Relaxed surfaces of BiMgGaS4 (P4/nnc)

Miller indices refer to the conventional cell with roughly a = 7.1 Å, c = 12.6 Å. A slab's termination, or an adsorbate's site, needn't be the most stable one. Unless it was free, the lattice is the bulk crystal's, which may come from another functional.

A (110) slab (12 Bi, 12 Ga, 12 Mg and 48 S atoms), relaxed in r2SCAN+rVV10 with the first 40 atoms held:
84
Lattice="9.9922 0 0 0 12.6981 0 0 0 29.4482" pbc="T T F"
S 2.537 1.461 11.492
S 7.456 4.889 11.492
S 2.46 7.81 11.492
S 7.533 11.238 11.492
Bi 4.996 0.219 12.226
Bi 4.996 6.13 12.226
Bi 0 6.568 12.226
Bi 0 12.479 12.226
S 7.456 1.461 12.96
S 2.537 4.889 12.96
S 7.533 7.81 12.96
S 2.46 11.238 12.96
Ga 2.498 0 14.724
Ga 7.494 0 14.724
S 4.262 1.461 14.686
Mg 2.498 3.175 14.724
Mg 7.494 3.175 14.724
S 5.73 4.889 14.686
Ga 2.498 6.349 14.724
Ga 7.494 6.349 14.724
S 0.734 7.81 14.686
Mg 2.498 9.524 14.724
Mg 7.494 9.524 14.724
S 9.258 11.238 14.686
S 0.734 1.461 14.763
S 9.258 4.889 14.763
S 4.262 7.81 14.763
S 5.73 11.238 14.763
S 7.533 1.461 16.488
S 2.46 4.889 16.488
S 7.456 7.81 16.488
S 2.537 11.238 16.488
Bi 0 0.219 17.222
Bi 0 6.13 17.222
Bi 4.996 6.568 17.222
Bi 4.996 12.479 17.222
S 2.46 1.461 17.956
S 7.533 4.889 17.956
S 2.537 7.81 17.956
S 7.456 11.238 17.956
Bi 5.011 0.016 7.777
Bi 9.977 6.365 7.777
S 2.57 1.364 7.881
S 7.56 4.977 7.89
S 2.427 7.713 7.881
S 7.428 11.326 7.89
Ga 2.203 0.049 9.671
S 5.946 1.462 9.692
Mg 2.667 3.074 9.654
Mg 7.773 3.28 9.672
S 0.897 4.908 9.665
Ga 7.142 6.302 9.666
Ga 2.793 6.399 9.671
S 9.043 7.812 9.692
Mg 2.329 9.423 9.654
Mg 7.215 9.629 9.672
S 4.099 11.257 9.665
Ga 7.846 12.651 9.666
S 4.367 4.804 9.845
S 0.629 11.153 9.845
S 9.42 1.524 9.859
S 5.568 7.873 9.859
S 9.363 1.545 19.603
S 4.424 4.825 19.589
S 5.625 7.894 19.603
S 0.572 11.174 19.589
Ga 2.146 0.047 19.782
S 5.893 1.441 19.783
Mg 2.777 3.069 19.776
Mg 7.663 3.275 19.794
S 0.949 4.887 19.756
Ga 7.199 6.3 19.777
Ga 2.85 6.396 19.782
S 9.095 7.79 19.783
Mg 2.219 9.418 19.776
Mg 7.325 9.624 19.794
S 4.047 11.236 19.756
Ga 7.789 12.649 19.777
S 2.564 1.372 21.558
S 7.566 4.985 21.568
S 2.432 7.721 21.558
S 7.423 11.334 21.568
Bi 0.015 6.333 21.671
Bi 4.981 12.682 21.671
